Relaxed structures from a DFT study of interstitial H near the interface of amorphous Al2O3 on amorphous InGaZnO4

They can include metastable forms and reference structures, such as a clean host or a free molecule. Learned potentials proposed many of the starting structures, and made any amorphous part.

A periodic cell (Al52Ga20HIn20O158Zn20, net moment 1 μB), relaxed in HSE06:
271
Lattice="11 0 0 0 11 0 0 0 25.6374" pbc="T T T"
O 7.6 9.466 0.228
O 0.284 9.91 0.239
Ga 8.317 3.76 0.299
In 2.607 3.958 0.488
Zn 6.929 0.23 0.649
O 5.709 7.197 0.627
Zn 3.563 0.54 0.671
Ga 5.71 5.316 1.067
O 9 5.335 1.063
In 10.973 6.135 1.141
In 3.596 7.524 1.075
O 1.409 7.708 1.111
In 9.429 9.073 1.063
O 5.862 3.229 1.164
O 3.858 5.401 1.291
O 3.081 2.212 1.626
O 9.099 2.689 1.602
Zn 0.008 2.892 1.617
O 3.363 9.801 1.581
O 0.414 0.964 1.732
Zn 1.485 9.635 1.83
O 0.94 4.481 2.179
O 5.828 0.285 2.312
O 9.685 7.527 2.531
O 8.842 10.559 2.5
Ga 5.827 2.106 2.553
O 6.408 5.576 2.853
Zn 8.463 5.799 2.918
Ga 10.408 0.292 3.098
O 4.323 7.71 3.089
Ga 2.865 2.016 3.424
Zn 8.869 2.855 3.511
O 0.442 9.719 3.501
In 4.314 9.883 3.459
O 1.117 6.734 3.715
O 7.178 2.057 3.801
O 4.619 2.672 3.865
Zn 5.014 4.687 3.958
Ga 1.384 4.885 3.955
Ga 10.777 7.969 3.964
O 2.932 0.34 4.112
In 7.427 10.915 4.138
O 9.316 4.551 4.249
Zn 2.925 7.135 4.315
In 6.049 7.345 4.315
O 1.677 3.01 4.364
O 6.061 9.406 4.427
O 10.131 1.456 4.493
O 3.239 5.189 4.568
O 7.927 6.925 5.045
Zn 1.655 10.159 5.032
O 3.042 8.842 5.189
Ga 5.708 2.403 5.484
O 6.16 4.21 5.534
O 8.765 10.075 5.551
Zn 0.116 2.967 5.655
O 10.685 8.124 5.765
O 6.625 0.909 5.932
O 0.86 4.902 5.859
In 8.27 5.016 5.947
O 5.107 6.844 6.163
In 2.786 3.999 6.335
In 9.809 0.534 6.522
O 4.133 2.268 6.56
In 8.707 8.24 6.616
Zn 0.315 6.526 6.715
O 0.893 10.733 6.749
In 3.939 8.295 6.998
Zn 2.702 0.92 7.107
O 9.752 2.581 7.064
O 1.483 2.531 7.173
Zn 5.624 5.293 7.329
O 9.433 6.297 7.376
O 4.257 10.389 7.393
O 1.799 7.671 7.629
In 6.394 10.845 7.641
O 7.479 4.399 7.768
O 7.091 8.865 7.893
Ga 0.84 9.271 7.903
O 3.961 4.438 7.989
O 8.433 0.419 8.193
In 8.075 2.538 8.513
Ga 4.378 2.671 8.525
O 10.149 9.007 8.613
O 6.047 1.833 8.676
In 0.264 2.99 8.811
Zn 8.648 5.451 8.995
O 3.26 1.163 9.105
O 4.327 8.377 9.127
O 5.901 5.943 9.232
Ga 3.85 10.239 9.249
O 1.98 9.725 9.379
O 10.914 1.097 9.63
Zn 2.224 7.547 9.576
In 6.403 7.885 9.577
O 9.467 3.759 9.655
O 1.677 3.864 10.045
Ga 10 7.902 10.135
In 9.286 10.949 10.06
Zn 1.611 0.477 10.164
O 8.362 6.989 10.221
O 5.491 10.62 10.175
O 4.53 3.378 10.379
Ga 4.682 5.252 10.393
O 0.485 6.899 10.419
O 8.006 1.56 10.647
Zn 6.03 1.548 10.711
O 3.241 6.452 10.761
H 5.69 9.904 10.829
Ga 2.87 2.981 11.22
O 9.776 9.365 11.311
In 1.182 5.3 11.62
O 2.175 1.372 11.745
In 9.228 2.872 11.712
O 5.914 8.542 11.791
Ga 4.247 7.615 11.915
O 5.467 5.973 12
Zn 7.559 6.284 12.012
O 3.367 9.447 11.961
O 10.984 3.662 12.3
O 5.097 1.493 12.414
O 8.155 4.533 12.411
O 2.866 4.272 12.5
Zn 4.611 10.682 12.745
O 10.098 1.111 12.827
Ga 0.93 1.253 13.094
Ga 9.77 8.948 13.118
O 8.233 7.831 13.181
Zn 4.288 5.083 13.421
Ga 2.234 9.058 13.39
O 3.344 7.334 13.489
O 0.511 8.251 13.476
O 0.593 5.606 13.671
Ga 6.603 8.52 13.67
Ga 5.886 2.251 13.845
O 7.724 2.26 13.851
O 6.106 10.254 14.048
O 1.534 10.739 13.955
Al 0.113 3.978 14.09
Al 7.862 4.106 14.085
O 5.894 4.077 14.165
O 1.068 2.52 14.364
O 9.483 9.962 14.601
Al 0.609 6.953 14.714
In 9.281 1.111 14.814
O 9.498 3.758 14.861
O 7.59 5.607 15.048
O 5.748 7.622 15.149
O 3.106 9.212 15.117
Al 3.695 7.501 15.334
O 4.14 5.702 15.389
O 5.298 1.504 15.452
Al 5.883 5.503 15.668
O 1.996 6.777 15.736
O 10.18 7.241 15.677
Al 1.954 10.429 15.702
Al 6.159 10.961 15.682
O 3.091 3.413 15.892
Al 1.435 2.519 16.121
O 0.693 4.268 16.115
Al 2.47 5.061 16.119
Al 9.822 8.992 16.058
O 7.801 0.338 16.21
Al 8.599 6.533 16.192
O 2.275 0.993 16.347
O 8.182 8.31 16.4
O 0.461 9.667 16.402
O 10.559 1.869 16.486
Al 4.575 2.767 16.528
Al 9.859 3.571 16.692
O 5.765 4.073 16.831
O 5.517 9.753 16.774
Al 6.477 8.192 16.883
O 8.969 5.119 17.232
O 8.102 2.799 17.257
O 6.749 6.367 17.296
O 3.996 7.662 17.303
Al 7.312 4.315 17.641
O 2.732 10.14 17.707
Al 7.896 1.145 17.787
O 2.53 5.221 17.885
Al 4.208 9.308 17.863
O 4.277 1.925 18.012
O 1.553 2.577 18.087
Al 0.987 9.568 18.113
Al 2.625 1.033 18.195
Al 2.763 6.881 18.351
O 10.342 3.506 18.523
O 1.389 7.931 18.573
O 10.218 9.091 18.611
O 6.482 0.521 18.653
Al 10.895 1.786 18.653
Al 1.164 4.304 18.661
O 6.683 8.467 18.688
O 0.884 0.206 18.843
O 9.331 0.802 18.752
O 0.129 5.741 18.925
Al 7.205 6.779 19.124
Al 9.468 5.044 19.221
O 7.477 4.736 19.344
O 8.945 6.834 19.304
Al 10.705 7.431 19.292
Al 5.118 1.484 19.523
O 4.549 9.344 19.645
Al 9.494 10.305 19.671
Al 6.381 9.946 19.792
O 3.326 0.848 19.938
O 3.482 6.74 19.962
O 5.963 6.376 20.338
O 1.897 4.242 20.358
O 0.462 1.917 20.458
O 5.999 2.791 20.47
O 7.999 10.141 20.491
Al 0.984 0.204 20.734
Al 4.868 7.753 20.744
Al 6.169 4.617 20.792
O 5.589 0.336 20.899
O 2.038 9.735 20.85
O 9.771 4.713 20.953
O 0.098 7.471 21.021
Al 3.739 10.413 20.979
Al 2.966 5.473 21.067
O 10.437 10.406 21.106
O 6.22 8.767 21.449
Al 1.316 2.998 21.484
O 4.391 4.566 21.64
Al 6.619 1.654 21.825
Al 0.066 5.776 21.816
Al 1.654 8.168 21.779
O 3.634 8.289 21.997
Al 7.604 9.611 22.129
O 1.841 6.293 22.151
O 8.276 2.345 22.253
O 7.195 4.855 22.308
Al 8.878 4.201 22.399
O 1.018 0.468 22.542
O 2.703 2.459 22.513
O 0.458 3.987 22.635
O 3.871 10.93 22.767
Al 4.162 3.36 22.915
Al 10.616 10.247 22.883
O 7.013 0.101 23.001
O 9.07 9.075 22.988
O 5.62 2.379 23.129
O 9.801 5.937 23.098
Al 2.481 0.858 23.315
O 0.771 8.859 23.279
O 5.048 6.472 23.566
Al 4.166 7.938 23.626
Al 6.588 5.771 23.706
Al 5.368 10.85 23.722
Al 9.298 7.465 23.762
Al 8.719 1.727 23.869
O 10.006 0.53 24.184
O 9.329 3.543 24.196
O 7.598 7.169 24.184
O 5.39 9.144 24.236
Al 0.116 3.928 24.326
O 4.084 3.486 24.677
O 2.851 8.06 24.76
O 2.155 0.533 24.97
Al 5.732 2.648 25.02
Al 1.062 8.401 25.012
O 6.707 4.623 25.096
O 5.209 0.815 25.216
O 7.517 1.96 25.171
O 1.022 5.124 25.215
O 10.284 7.667 25.227
Al 6.578 8.228 25.185
O 0.582 2.564 25.329
Al 0.45 0.741 25.503

A periodic cell (Al104Ga40HIn40O316Zn40, charge +1), relaxed in HSE06:
541
Lattice="11 11 0 -11 11 0 0 0 25.6374" pbc="T T T"
O -3.427 9.465 0.212
O 7.574 9.465 0.22
O 0.259 9.905 0.222
O 0.259 20.909 0.231
Ga -2.699 3.757 0.306
Ga -2.695 14.755 0.293
In 2.583 3.955 0.487
In 2.587 14.952 0.482
O -5.306 7.198 0.637
O 5.693 7.198 0.638
Zn -4.083 11.23 0.649
Zn 6.914 11.229 0.653
Zn 3.539 11.549 0.663
Zn -7.464 11.551 0.664
In -1.598 9.071 1.034
In -1.596 20.075 1.044
Ga -5.315 5.313 1.059
O -2.021 5.329 1.085
In -0.048 6.133 1.148
In -7.426 7.52 1.054
In 3.574 7.522 1.063
O 1.387 7.711 1.113
Ga -5.316 16.314 1.058
O -2.017 16.329 1.066
In -0.045 17.133 1.142
O 1.389 18.711 1.112
O -5.168 14.228 1.164
O 5.842 14.224 1.167
O 3.834 5.4 1.288
O 3.834 16.399 1.279
O -1.923 2.684 1.614
Zn -0.013 2.888 1.617
O -7.665 9.818 1.583
O 3.333 9.821 1.59
O -7.946 13.213 1.636
O 3.058 13.211 1.635
O -1.912 13.686 1.6
Zn -0.002 13.886 1.607
O 0.387 0.957 1.726
O 0.393 11.955 1.714
Zn -9.543 9.644 1.819
Zn 1.454 9.645 1.814
O 0.916 4.476 2.188
O 0.921 15.475 2.18
O -5.184 11.29 2.326
O 5.819 11.29 2.329
O -1.343 7.541 2.514
O -2.202 10.573 2.457
O 8.802 10.563 2.484
O -1.346 18.534 2.514
Ga -5.198 13.114 2.557
Ga 5.815 13.112 2.562
O -4.627 5.569 2.848
O -4.624 16.576 2.848
Zn -2.559 5.804 2.938
Zn -2.563 16.809 2.911
O -6.72 7.706 3.064
O 4.282 7.712 3.072
Ga -0.638 11.293 3.062
Ga 10.367 11.29 3.084
Ga -8.163 13.023 3.434
Ga 2.854 13.023 3.433
Zn -2.143 2.859 3.52
O 0.407 9.732 3.487
In -6.741 9.88 3.465
In 4.264 9.888 3.468
Zn -2.153 13.874 3.5
O 0.407 20.721 3.488
O 1.062 6.72 3.713
O 1.059 17.712 3.708
O -3.84 13.068 3.803
O 7.16 13.064 3.825
Ga -0.253 7.983 3.943
O -6.405 13.67 3.873
O 4.607 13.672 3.876
Ga -0.258 18.974 3.945
Ga 1.347 4.876 3.97
Zn -6.016 15.684 3.957
Zn 4.998 15.676 3.969
Ga 1.357 15.873 3.962
In -3.641 10.915 4.093
In 7.378 10.909 4.128
O -8.098 11.352 4.136
O 2.912 11.36 4.158
O -1.702 15.562 4.249
O -1.687 4.548 4.266
Zn 2.879 7.12 4.27
In -5 7.328 4.265
In 6.006 7.338 4.274
Zn 2.874 18.121 4.257
O 1.643 3.011 4.374
O -4.984 9.386 4.407
O 6.016 9.395 4.415
O 1.651 14.011 4.359
O -0.883 1.455 4.485
O -0.882 12.464 4.461
O 3.208 5.184 4.567
O 3.217 16.187 4.565
O -3.115 6.891 4.97
Zn -9.398 10.178 5.032
Zn 1.6 10.185 5.036
O -3.114 17.928 4.993
O -8.036 8.828 5.128
O 2.956 8.832 5.137
O -2.271 10.069 5.453
O 8.746 10.082 5.504
Ga -5.304 13.418 5.489
Ga 5.733 13.415 5.489
O -4.843 15.223 5.511
O 6.18 15.223 5.523
Zn 0.13 2.969 5.679
O -0.391 8.126 5.738
Zn 0.149 13.959 5.661
O -0.376 19.12 5.739
O 0.858 4.923 5.896
O -4.429 11.892 5.92
O 6.582 11.881 5.942
O 0.865 15.912 5.893
In -2.775 16.035 5.923
In -2.75 5.004 5.952
O -5.932 6.852 6.121
O 5.051 6.852 6.116
In 2.79 4.044 6.377
In -1.239 11.537 6.42
In 2.806 15.057 6.375
In -2.384 8.224 6.505
In 9.772 11.549 6.487
O -6.855 13.329 6.591
O 4.171 13.356 6.583
In -2.352 19.244 6.56
Zn 0.268 6.558 6.716
O -10.175 10.744 6.73
O 0.787 10.736 6.726
Zn 0.27 17.547 6.71
In -7.14 8.292 6.93
In 3.872 8.311 6.93
O -1.263 2.609 7.04
O -1.23 13.59 7.035
Zn -8.26 11.947 7.111
Zn 2.796 11.958 7.083
O 1.499 2.546 7.197
O 1.525 13.531 7.175
O -6.844 10.391 7.289
O 4.16 10.41 7.291
O -1.626 17.32 7.35
Zn -5.349 5.408 7.37
O -1.627 6.337 7.357
Zn -5.381 16.404 7.365
O 1.709 7.71 7.635
In -4.649 10.821 7.634
O 1.728 18.697 7.615
In 6.391 10.832 7.674
O -3.557 4.444 7.788
O -3.917 8.835 7.797
O 7.059 8.825 7.807
O -3.575 15.436 7.753
Ga 0.826 9.329 7.935
Ga 0.822 20.316 7.922
O 3.992 4.499 8.011
O 4.003 15.521 8.013
O -2.57 11.441 8.084
O 8.454 11.43 8.158
In -2.913 13.566 8.447
In 8.106 13.574 8.52
Ga 4.443 13.737 8.548
Ga -6.577 13.718 8.562
O -0.839 9.114 8.75
O -4.902 12.891 8.662
O 6.102 12.899 8.663
O -0.858 20.064 8.661
In 0.255 3.036 8.822
In 0.251 14.019 8.773
Zn -2.435 5.548 9.013
O -6.793 8.328 9.023
O 4.198 8.339 9.019
Zn -2.492 16.55 8.98
O -7.651 12.162 9.111
O 3.354 12.195 9.104
Ga -7.107 10.221 9.183
Ga 3.898 10.24 9.183
O -5.043 6.132 9.272
O 5.931 6.114 9.268
O -9.017 9.771 9.352
O 1.992 9.804 9.351
O -0.019 1.112 9.567
O -1.547 3.821 9.637
Zn 2.263 7.612 9.594
In 6.294 8.148 9.639
In -4.691 8.162 9.631
O -0.041 12.147 9.639
O -1.572 14.819 9.588
Zn 2.247 18.593 9.58
O -5.279 10.375 9.766
O 5.706 10.388 9.787
In -1.624 10.891 9.861
O 1.669 3.919 10.031
In 9.386 10.934 9.993
O 1.638 14.9 10.023
Zn -9.316 11.518 10.145
Zn 1.688 11.556 10.116
Ga -0.995 7.954 10.247
O -2.675 18.066 10.226
Ga -1.012 18.91 10.155
O -2.649 7.099 10.256
Ga 4.713 16.32 10.337
Ga 4.705 5.293 10.354
O -6.482 14.436 10.373
O 4.531 14.464 10.364
O 0.479 17.913 10.406
O 0.505 6.976 10.47
Zn -4.819 12.215 10.546
Zn 6.16 12.242 10.561
O -2.853 12.47 10.592
O 8.109 12.514 10.591
O 3.233 6.431 10.763
O 3.223 17.427 10.756
Ga 2.868 3.034 11.197
Ga 2.889 14.057 11.162
O -1.251 20.376 11.315
O -1.239 9.464 11.417
In 1.204 5.336 11.635
In -1.821 13.956 11.599
In 1.171 16.313 11.615
In -1.788 2.853 11.741
O -8.806 12.422 11.724
O 2.262 12.426 11.704
O 3.391 9.346 11.873
O -7.615 9.356 11.864
O -5.558 5.933 12.017
O 5.453 5.918 12.025
Zn -3.48 6.253 11.961
Ga -6.776 7.519 11.98
Ga 4.238 7.503 11.994
O -5.103 8.486 11.971
O 5.902 8.474 11.956
Zn -3.472 17.297 11.976
O -5.695 12.19 12.232
O 5.27 12.211 12.24
O -0.044 3.705 12.276
O -0.063 14.611 12.292
O -2.881 4.515 12.402
Zn -6.005 10.319 12.424
Zn 5.001 10.325 12.411
O -2.869 15.543 12.405
O 2.857 4.267 12.527
H -0.942 11.167 12.458
O 2.818 15.255 12.527
O -0.86 1.093 12.797
O -0.737 12.035 12.82
Ga 0.963 1.264 13.073
Ga 1.152 12.277 13.114
Ga -1.204 19.938 13.112
O -2.717 7.718 13.244
Ga -1.217 8.833 13.192
O -2.7 18.756 13.218
Ga -8.715 9.101 13.348
Zn 4.39 4.865 13.441
Ga 2.315 9.076 13.367
Zn 4.351 15.903 13.429
O 0.543 19.266 13.429
O 3.282 7.336 13.531
O 0.556 8.265 13.479
O 3.272 18.339 13.516
O 0.53 16.6 13.628
O 0.603 5.615 13.675
Ga -5.012 12.989 13.698
Ga 5.944 13.037 13.699
Ga -4.33 8.422 13.78
Ga 6.693 8.437 13.776
O -3.148 13.135 13.761
O 7.791 13.183 13.792
O -9.459 10.74 13.93
O 1.598 10.732 13.948
O -5.081 14.792 14.002
O 5.872 14.841 14.02
Al 0.073 3.994 14.067
Al -3.237 4.053 14.067
O -4.741 10.177 14.098
O 6.243 10.18 14.08
Al -3.226 15.039 14.06
Al 0.046 14.98 14.076
O 1.03 2.535 14.345
O 0.988 13.511 14.374
O 9.492 9.933 14.602
O -1.492 9.955 14.619
Al 0.633 17.963 14.649
Al 0.664 6.964 14.706
O -1.546 3.814 14.849
In 9.311 12.064 14.794
In -1.711 12.081 14.913
O -1.561 14.77 14.867
O -3.524 5.569 15.05
O -3.515 16.562 15.041
O -7.89 9.213 15.119
O 3.137 9.203 15.137
O -5.259 7.592 15.232
O 5.756 7.595 15.231
Al -7.356 7.491 15.334
Al 3.675 7.483 15.345
O 4.156 5.675 15.351
O -5.652 12.439 15.386
O 5.316 12.446 15.379
O 4.133 16.686 15.358
O -0.797 7.244 15.633
O -0.803 18.224 15.616
Al -9.048 10.425 15.674
Al 1.993 10.414 15.709
Al -4.816 10.91 15.701
Al 6.187 10.928 15.68
O 1.971 17.751 15.727
Al -5.164 5.672 15.828
O 2.005 6.758 15.778
Al -5.147 16.678 15.837
O 3.095 3.389 15.853
O 3.077 14.399 15.853
Al 1.419 2.517 16.096
O 0.689 4.263 16.117
Al 2.477 5.031 16.108
Al -2.366 6.489 16.075
Al -1.162 8.98 16.105
Al 1.421 13.527 16.123
O 0.666 15.26 16.095
Al 2.462 16.046 16.102
Al -2.368 17.488 16.077
Al -1.164 19.965 16.058
O 7.826 11.313 16.222
O -3.179 11.292 16.271
O -8.749 11.99 16.322
O 2.254 12 16.328
O 8.195 8.248 16.372
O -2.813 8.251 16.368
O 0.483 9.663 16.387
Al -6.385 13.745 16.428
Al 4.605 13.754 16.425
O 0.467 20.652 16.387
O -0.462 1.87 16.456
O -0.461 12.869 16.491
Al -1.166 3.569 16.668
Al -1.159 14.581 16.69
O -5.473 9.732 16.812
O 5.537 9.745 16.801
O -5.231 15.086 16.779
O 5.756 15.091 16.784
Al -4.488 8.204 16.944
Al 6.519 8.214 16.938
O -2.062 5.136 17.203
O 8.086 13.801 17.246
O -2.062 16.131 17.205
O -7.047 7.649 17.3
O 3.984 7.648 17.308
O -2.91 13.789 17.258
O -4.331 6.38 17.363
O -4.317 17.381 17.361
Al -3.706 4.312 17.626
Al -3.702 15.305 17.633
O -8.275 10.15 17.7
O 2.736 10.152 17.685
Al -3.108 12.146 17.82
Al 7.904 12.146 17.778
O 2.54 5.2 17.877
Al -6.817 9.293 17.858
Al 4.2 9.298 17.852
O -6.697 12.917 17.939
O 4.3 12.931 17.94
O 2.514 16.211 17.869
O 1.544 2.571 18.07
Al 0.992 9.578 18.099
O 1.541 13.581 18.076
Al 0.981 20.573 18.099
Al -8.365 12.043 18.154
Al 2.642 12.053 18.162
Al 2.739 6.869 18.339
Al 2.734 17.87 18.354
O -0.674 3.507 18.5
O -0.812 9.09 18.546
O -0.673 14.509 18.515
Al -0.108 1.786 18.649
Al 1.155 4.3 18.633
O 1.38 7.943 18.568
O 6.49 11.53 18.649
O 1.375 18.938 18.578
O -0.806 20.087 18.582
O -4.267 8.479 18.723
O 6.731 8.484 18.717
O -4.521 11.522 18.667
Al -0.108 12.787 18.667
Al 1.153 15.307 18.659
O -10.128 11.201 18.838
O 0.88 11.204 18.837
O -1.668 11.806 18.771
O 9.331 11.807 18.752
O 0.122 5.743 18.885
O 0.116 16.743 18.911
Al -1.536 5.043 19.208
Al -3.792 6.769 19.153
Al -1.543 16.046 19.229
Al -3.795 17.777 19.152
O -3.533 4.74 19.333
O -2.053 6.829 19.322
Al -0.301 7.428 19.273
O -3.531 15.733 19.338
O -2.059 17.827 19.335
Al -0.307 18.435 19.291
Al -5.891 12.496 19.487
Al 5.126 12.503 19.477
O -6.453 9.337 19.638
O 4.55 9.344 19.633
Al -1.519 10.288 19.659
Al 9.482 10.302 19.66
Al -4.625 9.952 19.805
Al 6.38 9.961 19.794
O -7.661 11.871 19.893
O 3.344 11.877 19.89
O 3.462 6.739 19.952
O 3.47 17.73 19.956
O 1.87 4.246 20.347
O 5.95 6.38 20.349
O 0.45 1.914 20.45
O -5.044 6.381 20.358
O 1.884 15.243 20.354
O -3.006 10.162 20.507
O 7.993 10.167 20.505
O 0.457 12.912 20.457
O -5.019 13.796 20.457
O 5.99 13.798 20.459
Al -6.149 7.757 20.745
Al 4.848 7.759 20.741
Al -10.032 11.199 20.725
Al 0.975 11.194 20.726
O 2.064 9.754 20.848
Al -4.852 15.617 20.793
Al 6.157 15.617 20.794
O -1.229 4.708 20.939
O -8.947 9.754 20.853
Al 3.756 10.46 20.948
O -5.434 11.344 20.893
O 5.572 11.348 20.881
O 0.107 7.472 20.998
Al -7.255 10.452 20.955
O -1.231 15.702 20.954
O 0.099 18.471 21.017
Al 2.947 5.473 21.057
O -0.554 10.363 21.082
Al 2.955 16.473 21.071
O -0.564 21.378 21.092
Al 1.294 3.002 21.476
O -4.798 8.78 21.456
O 6.202 8.779 21.45
Al 1.306 13.999 21.482
O 4.373 4.568 21.638
O 4.379 15.566 21.646
Al 0.058 5.778 21.804
Al 1.662 8.167 21.768
Al -4.407 12.659 21.818
Al 6.604 12.658 21.818
Al 0.058 16.777 21.818
Al 1.654 19.172 21.776
O -7.385 8.258 21.999
O 3.615 8.25 22.002
Al -3.411 9.617 22.137
Al 7.59 9.616 22.132
O 1.825 6.282 22.152
O -2.745 13.344 22.246
O 1.829 17.287 22.156
O -3.812 4.851 22.306
O 8.264 13.346 22.25
O -3.819 15.853 22.305
Al -2.124 4.201 22.39
Al -2.137 15.196 22.395
O -10.008 11.471 22.535
O 0.995 11.461 22.535
O 2.691 13.447 22.503
O -8.316 13.457 22.503
O 0.432 3.978 22.634
O 0.451 14.985 22.636
O -7.144 10.935 22.758
O 3.863 10.931 22.753
Al -0.396 10.234 22.87
Al -6.861 14.362 22.913
Al 4.146 14.354 22.914
Al -0.399 21.243 22.874
O -1.943 9.074 22.985
O 9.055 9.075 22.988
O -4.006 11.106 23.007
O 6.992 11.103 23
O -1.214 5.937 23.08
O -5.399 13.386 23.126
O 5.608 13.382 23.127
O -1.214 16.934 23.093
O 0.761 8.85 23.268
Al 2.464 11.845 23.303
Al -8.541 11.854 23.305
O 0.759 19.859 23.274
O -5.963 6.464 23.594
O 5.034 6.458 23.599
Al -6.853 7.926 23.626
Al 4.148 7.923 23.628
Al -4.421 5.761 23.706
Al -5.654 10.845 23.723
Al 5.351 10.842 23.722
Al -4.423 16.763 23.708
Al -1.718 7.459 23.753
Al -1.718 18.461 23.756
Al -2.308 12.718 23.86
Al 8.701 12.73 23.868
O -1.69 3.546 24.203
O -3.416 7.164 24.183
O -5.636 9.139 24.235
O 5.366 9.136 24.235
O -1.014 11.527 24.172
O 9.987 11.531 24.181
O -1.688 14.538 24.192
O -3.417 18.164 24.185
Al 0.097 3.926 24.326
Al 0.098 14.926 24.322
O -6.941 14.478 24.678
O 4.065 14.472 24.678
O 2.832 8.057 24.761
O 2.83 19.058 24.757
Al 1.041 8.392 25.003
O -8.868 11.532 24.962
O 2.136 11.525 24.959
Al -5.29 13.646 25.017
Al 5.716 13.642 25.019
Al 1.04 19.398 25.006
O -4.307 4.619 25.101
O -4.307 15.617 25.099
O 0.999 5.124 25.221
O -0.732 7.656 25.218
Al -4.447 8.219 25.177
Al 6.555 8.221 25.181
O -5.809 11.813 25.219
O 5.193 11.809 25.218
O -3.501 12.96 25.173
O 7.501 12.958 25.176
O 1.001 16.122 25.218
O -0.733 18.662 25.222
O 0.566 2.566 25.333
O 0.571 13.561 25.322
Al 0.426 0.74 25.493
Al 0.428 11.737 25.482
